Relaxed crystal structures

RbMnF5 (C2/c), relaxed in r2SCAN+U:
{"group": "C2/c", "cell": {"a": 7.723, "b": 7.689, "c": 7.269, "beta": 92.93}, "sites": [["Rb", "4e", 0, 0.5392, 0.25], ["Mn", "4a", 0, 0, 0], ["F", "4e", 0, 0.931, 0.25], ["F", "8f", 0.0579, 0.2179, 0.0597], ["F", "8f", 0.2241, 0.945, -0.0039]]}

RbMnF4 (P21/c), relaxed in r2SCAN+U:
{"group": "P2_1/c", "cell": {"a": 6.201, "b": 5.492, "c": 5.456, "beta": 89.91}, "sites": [["Rb", "2d", 0.5, 0, 0.5], ["Mn", "2a", 0, 0, 0], ["F", "4e", 0.0478, 0.2896, 0.1755], ["F", "4e", 0.2914, 0.9452, 0.004]]}

MnF2 (Pmn21), relaxed in r2SCAN+U:
{"group": "Pmn2_1", "cell": {"a": 3.492, "b": 5.231, "c": 3.894}, "sites": [["Mn", "2a", 0, 0.2369, 0], ["F", "2a", 0, 0.5639, 0.3378], ["F", "2a", 0, 0.0494, 0.5039]]}

MnF2 (Aea2), relaxed in r2SCAN+U:
{"group": "Aea2", "cell": {"a": 5.293, "b": 5.228, "c": 5.176}, "sites": [["Mn", "4a", 0, 0, 0], ["F", "8b", 0.1892, 0.2069, 0.2938]]}

MnF2 (P21/c), relaxed in r2SCAN+U:
{"group": "P2_1/c", "cell": {"a": 5.253, "b": 5.275, "c": 5.352, "beta": 98.02}, "sites": [["Mn", "4e", 0.2743, 0.0315, 0.2036], ["F", "4e", 0.0816, 0.3413, 0.3349], ["F", "4e", 0.4427, 0.7568, 0.4761]]}
